Relaxed structures from a DFT study of gaseous CaCl; name: calcium monochloride

They can include metastable forms and fragments. An ion may have rearranged or come apart. Learned potentials proposed many of the starting structures.

The neutral form of CaCl (1 Ca and 1 Cl atoms, doublet), relaxed in ωB97X-D3(BJ):
2
pbc="F F F"
Ca 1.001 -0.323 -0.605
Cl -1.001 0.323 0.605

The cation of CaCl (1 Ca and 1 Cl atoms, charge +1, singlet), relaxed in ωB97X-D3(BJ):
2
pbc="F F F"
Ca 0.947 -0.288 -0.601
Cl -0.947 0.288 0.601

The anion of CaCl (1 Ca and 1 Cl atoms, charge -1, singlet), relaxed in ωB97X-D3(BJ):
2
pbc="F F F"
Ca 1.051 -0.3 -0.637
Cl -1.051 0.3 0.637
